Relaxed point defects in Cd2GeSiP4 (I-4)

Each is one defect in a periodic cell, named by the atoms that it adds and removes. Nearby atoms may have rearranged, and its site needn't be the most stable one. Unless it was free, the lattice is the bulk crystal's, which may come from another functional.

Si in place of one Cd atom (Cd11Ge6P24Si7, charge +2), relaxed in r2SCAN+rVV10:
48
Lattice="2.8556 -8.5668 -5.3028 2.8556 8.5668 -5.3028 8.5668 -2.8556 5.3028" pbc="T T T"
Cd 5.678 2.869 -7.965
Cd 5.738 -2.841 -7.945
Si 8.524 -0.079 -7.944
P 4.24 -4.497 -6.686
P 7.168 -1.239 -6.595
P 4.273 1.217 -6.647
Ge 5.666 -5.742 -5.366
Ge 5.698 -0.002 -5.278
Ge 11.403 -0.027 -5.254
Cd 2.886 2.874 -5.307
Cd 8.524 -2.946 -5.245
Ge 5.689 5.755 -5.245
P 4.355 -7.302 -4.038
P 12.784 -4.128 -4.047
P 6.819 -4.336 -3.902
P 4.474 -1.469 -3.937
P 10.191 -1.486 -3.94
P 6.913 1.472 -3.95
P 4.505 4.258 -3.926
Cd 8.571 -5.72 -2.661
Si 5.672 -2.859 -2.653
Si 11.476 -2.796 -2.674
Cd 2.866 0.025 -2.652
Cd 8.538 -0.001 -2.661
Si 5.722 2.854 -2.653
Cd 8.58 5.68 -2.647
P 7.11 -7.4 -1.397
P 10.084 -4.068 -1.436
P 4.243 -4.018 -1.37
P 7.097 -1.669 -1.377
P 4.336 1.643 -1.352
P 10.05 1.636 -1.391
P 10.153 -9.895 -1.262
P 1.263 -1.501 -1.267
P 7.113 4.049 -1.337
Ge 8.606 -2.857 -0.07
Cd 5.688 -5.711 -0.032
Cd 11.416 -5.704 -0.014
Cd 5.772 0.026 0.007
Ge 8.628 2.847 -0.047
P 7.356 -4.295 1.285
P 9.808 -1.409 1.309
P 9.762 -7.063 1.364
P 4.095 -1.371 1.378
P 7.431 1.409 1.396
Si 8.502 -5.663 2.626
Si 8.642 -0.048 2.63
Si 8.565 -2.85 5.299

Si in place of one Cd atom (Cd11Ge6P24Si7, charge +1, atomic moments summing to 0.4 μB), relaxed in r2SCAN+rVV10:
48
Lattice="2.8556 -8.5668 -5.3028 2.8556 8.5668 -5.3028 8.5668 -2.8556 5.3028" pbc="T T T"
Cd 5.749 -2.829 -7.981
Si 8.492 -0.058 -7.983
P 4.243 -4.491 -6.708
P 7.162 -1.226 -6.609
P 4.269 1.221 -6.645
Ge 5.65 -5.749 -5.371
Cd 8.553 -2.915 -5.269
Ge 5.694 -0.003 -5.274
Cd 2.885 2.87 -5.281
Cd 8.545 2.86 -5.292
Ge 5.757 5.685 -5.276
P 4.318 -7.321 -4.089
P 12.796 -4.1 -4.068
P 6.841 -4.319 -3.955
P 10.203 -1.447 -3.96
P 4.473 -1.478 -3.928
P 6.911 1.461 -3.926
P 4.537 4.241 -3.919
Cd 2.811 -5.706 -2.703
Cd 8.556 -5.716 -2.672
Si 5.691 -2.884 -2.666
Si 11.48 -2.779 -2.703
Cd 2.834 -0.016 -2.62
Cd 8.553 -0.005 -2.644
Si 5.718 2.839 -2.631
Cd 8.615 5.72 -2.591
P 10.087 -4.061 -1.451
P 7.015 -7.333 -1.422
P 4.306 -4.092 -1.385
P 7.099 -1.686 -1.371
P 10.06 1.643 -1.374
P 4.324 1.625 -1.343
P 7.126 4.039 -1.336
P 10.126 -9.831 -1.187
P 1.318 -1.57 -1.188
Ge 8.606 -2.874 -0.055
Ge 8.502 -8.5 -0.011
Cd 11.412 -5.709 -0.017
Cd 5.754 -0.001 0.021
Ge 8.636 2.853 -0.026
P 7.359 -4.291 1.329
P 9.799 -1.416 1.331
P 9.735 -7.036 1.372
P 4.092 -1.399 1.4
P 7.42 1.399 1.396
Si 8.537 -5.644 2.67
Si 8.609 -0.059 2.654
Si 8.56 -2.862 5.185

Ge in place of one Cd atom (Cd11Ge7P24Si6, charge +2), relaxed in r2SCAN+rVV10:
48
Lattice="2.8556 -8.5668 -5.3028 2.8556 8.5668 -5.3028 8.5668 -2.8556 5.3028" pbc="T T T"
Cd 5.742 -2.86 -7.937
Si 8.533 -0.069 -7.944
Cd 5.673 2.882 -7.95
P 4.239 -4.509 -6.676
P 4.268 1.212 -6.653
P 7.169 -1.236 -6.61
Ge 5.684 -5.732 -5.354
Cd 8.534 -2.929 -5.255
Ge 5.702 -0.002 -5.287
Ge 11.403 -0.014 -5.26
Cd 2.879 2.867 -5.308
Ge 5.695 5.738 -5.249
P 4.389 -7.253 -4
P 12.739 -4.179 -4.003
P 6.917 1.467 -3.953
P 6.843 -4.319 -3.906
P 4.483 -1.468 -3.946
P 10.199 -1.481 -3.944
P 4.505 4.249 -3.93
Cd 8.572 -5.715 -2.658
Si 5.679 -2.857 -2.657
Si 11.458 -2.805 -2.664
Cd 2.88 0.032 -2.663
Cd 8.543 -0.003 -2.661
Si 5.722 2.849 -2.658
Cd 8.568 5.678 -2.656
P 7.109 -7.393 -1.394
P 10.072 -4.068 -1.415
P 4.259 -4.02 -1.366
P 7.097 -1.667 -1.376
P 4.338 1.648 -1.351
P 10.047 1.636 -1.385
P 10.112 -9.858 -1.297
P 1.315 -1.542 -1.308
P 7.105 4.051 -1.344
Ge 8.595 -2.854 -0.058
Cd 5.692 -5.712 -0.026
Cd 11.42 -5.706 -0.012
Cd 5.763 0.019 0.003
Ge 8.609 2.845 -0.05
Ge 11.42 5.707 -0.001
P 7.357 -4.298 1.297
P 9.801 -1.407 1.319
P 9.762 -7.065 1.362
P 4.087 -1.373 1.372
P 7.414 1.41 1.386
Si 8.505 -5.676 2.625
Si 8.631 -0.033 2.622

P in place of one Si atom (Cd24Ge12P49Si11, charge +1), relaxed in r2SCAN+rVV10:
96
Lattice="8.5668 8.5668 5.3028 8.5668 -8.5668 -5.3028 -5.7112 5.7112 -10.6055" pbc="T T T"
P 4.515 -1.462 -14.554
Cd 2.858 0.002 -13.274
P 4.326 1.648 -11.97
P 4.33 -4.031 -11.932
P -1.382 1.653 -11.94
Cd 5.726 0.025 -10.603
Ge -2.856 2.863 -10.598
Ge 2.887 2.855 -10.605
Ge 8.577 2.867 -10.613
Cd -0.003 5.719 -10.596
P 7.366 -4.317 -9.256
P 7.36 7.109 -9.251
P 4.034 -1.356 -9.219
P 1.672 1.358 -9.227
P 7.379 1.399 -9.247
P -1.658 4.325 -9.237
P 4.06 4.326 -9.242
P 9.772 4.325 -9.243
P 1.655 7.114 -9.247
P 2.858 0.005 -7.956
Si 8.578 0.007 -7.955
Cd 5.725 2.868 -7.975
Si 2.859 5.728 -7.956
Si 8.561 5.713 -7.962
Cd 5.715 8.583 -7.955
Cd 5.722 -2.863 -7.935
Cd -0.006 2.869 -7.935
Cd 11.427 2.874 -7.934
Si -2.856 5.726 -7.946
Cd -0.004 8.571 -7.947
P 7.182 -6.917 -6.668
P 1.506 -1.18 -6.688
P 7.184 -1.204 -6.67
P 4.215 1.185 -6.689
P 9.963 1.204 -6.662
P 1.466 4.526 -6.67
P 7.181 4.51 -6.654
P 4.25 6.926 -6.666
P 9.952 6.924 -6.672
P 1.471 10.23 -6.669
P -1.472 6.923 -6.647
Cd 2.882 -2.871 -5.302
Cd 8.573 -2.862 -5.302
Ge 0.008 0.035 -5.312
Ge 5.707 -0.038 -5.309
Ge 11.418 -0.005 -5.305
Cd 8.565 2.846 -5.305
Cd 2.829 2.872 -5.306
Cd 14.275 2.852 -5.297
Ge 0 5.72 -5.301
Ge 5.707 5.713 -5.313
Ge 11.389 5.718 -5.302
Cd 8.546 8.539 -5.297
Cd 2.855 8.578 -5.302
P 6.907 -4.247 -3.95
P 6.889 1.457 -3.964
P 4.509 4.237 -3.968
P 4.504 -1.469 -3.928
P 10.218 -1.465 -3.942
P 1.206 1.472 -3.937
P 12.62 1.457 -3.949
P 10.22 4.244 -3.941
P 1.203 7.179 -3.946
P 6.893 7.173 -3.934
P 4.506 9.973 -3.935
Si 11.43 -2.85 -2.655
Cd 8.551 -0.011 -2.652
Cd 14.297 -0.002 -2.676
Si 11.423 2.845 -2.655
Si 5.708 2.858 -2.659
Cd 2.864 5.711 -2.663
Cd 8.559 5.707 -2.676
Si 5.716 -2.868 -2.642
Cd 2.858 0.01 -2.634
Si -0.001 2.867 -2.647
Si 5.698 8.572 -2.648
P 12.826 -1.647 -1.373
P 4.327 1.663 -1.355
P 10.022 1.651 -1.367
P 12.816 4.048 -1.372
P 1.399 4.065 -1.369
P 7.103 4.062 -1.369
P 4.319 7.363 -1.357
P 7.103 9.773 -1.371
P 7.094 -1.671 -1.332
Cd 0.003 0.001 -0.001
Cd 11.428 0.002 -0.016
Ge 14.283 2.849 -0.007
Ge 2.855 2.861 -0.004
Ge 8.566 2.859 -0.007
Cd 5.705 5.708 -0.004
P 9.771 4.332 1.342
P 7.393 7.097 1.321
P 4.055 4.319 1.359
Si 8.578 5.719 2.647
P 9.965 6.916 3.941

P in place of one Ge atom (Cd24Ge11P49Si12, charge +1), relaxed in r2SCAN+rVV10:
96
Lattice="8.5668 8.5668 5.3028 8.5668 -8.5668 -5.3028 -5.7112 5.7112 -10.6055" pbc="T T T"
P 4.494 -1.451 -14.555
Cd 2.877 0.01 -13.232
P 4.332 1.67 -11.951
P 4.258 -4 -11.891
P -1.382 1.658 -11.95
P 2.858 -2.856 -10.613
Cd 0.011 0.006 -10.588
Cd 5.717 -0.004 -10.621
Ge -2.862 2.86 -10.596
Ge 2.866 2.882 -10.608
Ge 8.565 2.851 -10.614
Cd -0.025 5.706 -10.57
P 7.381 -4.32 -9.264
P 3.997 -1.461 -9.322
P 1.662 1.409 -9.255
P 4.067 4.35 -9.255
P 1.663 7.114 -9.265
P 7.363 1.39 -9.246
P -1.702 4.321 -9.195
P 9.781 4.308 -9.249
P 7.414 7.117 -9.207
Cd 5.719 -2.869 -7.981
Si 2.82 -0.02 -7.978
Si 8.566 -0.004 -7.96
Cd 5.706 2.865 -7.973
Si 2.862 5.735 -7.959
Cd 0.016 8.58 -7.968
Cd 0.005 2.872 -7.949
Cd 11.409 2.851 -7.928
Si 8.593 5.676 -7.937
Si -2.879 5.761 -7.931
Cd 5.719 8.575 -7.947
P 7.186 -6.909 -6.669
P 1.459 -1.214 -6.663
P 7.167 -1.215 -6.683
P 4.258 1.162 -6.721
P 9.952 1.19 -6.652
P 1.481 4.519 -6.672
P 7.174 4.511 -6.657
P -1.449 6.924 -6.665
P 4.25 6.929 -6.661
P 1.475 10.224 -6.66
P 10.029 6.858 -6.592
Ge 5.739 -5.707 -5.297
Cd 2.859 -2.851 -5.288
Cd 8.558 -2.86 -5.301
Ge -0.002 0.004 -5.303
Ge 5.718 -0.006 -5.318
Ge 11.422 -0.015 -5.305
Cd 2.865 2.833 -5.341
Cd 14.282 2.848 -5.288
Cd 8.566 2.861 -5.317
Ge 0.018 5.714 -5.31
Ge 5.699 5.713 -5.308
Cd 2.863 8.579 -5.291
P 1.214 1.462 -3.955
P 6.916 1.464 -3.951
P 12.627 1.457 -3.953
P 4.507 4.23 -3.963
P 10.287 4.317 -4.017
P 6.897 7.186 -3.959
P 6.924 -4.254 -3.911
P 4.523 -1.46 -3.945
P 10.218 -1.467 -3.943
P 1.206 7.177 -3.945
P 4.504 9.979 -3.92
Si 11.434 -2.847 -2.652
Cd 2.868 0.007 -2.651
Cd 14.291 -0.002 -2.653
Si 0.014 2.855 -2.66
Si 5.713 2.854 -2.657
Si 11.476 2.884 -2.67
Cd 2.864 5.707 -2.66
Cd 8.563 5.735 -2.682
Si 5.715 -2.847 -2.639
Cd 8.572 0.005 -2.647
Si 5.71 8.575 -2.646
P 12.818 -1.639 -1.358
P 10.049 1.697 -1.397
P 1.39 4.067 -1.368
P 7.126 4.067 -1.397
P 4.328 7.361 -1.36
P 7.108 9.778 -1.368
P 7.094 -1.636 -1.345
P 4.328 1.658 -1.347
P 12.835 4.074 -1.349
Cd 11.443 0.039 -0.001
Ge 2.853 2.869 -0.007
Ge 8.576 2.87 -0.015
Cd 5.724 5.702 -0.013
P 4.059 4.322 1.355
P 9.771 4.32 1.36
P 7.37 7.098 1.35
Si 8.574 5.717 2.651
P 9.971 6.915 3.936
Cd 8.57 8.561 5.289
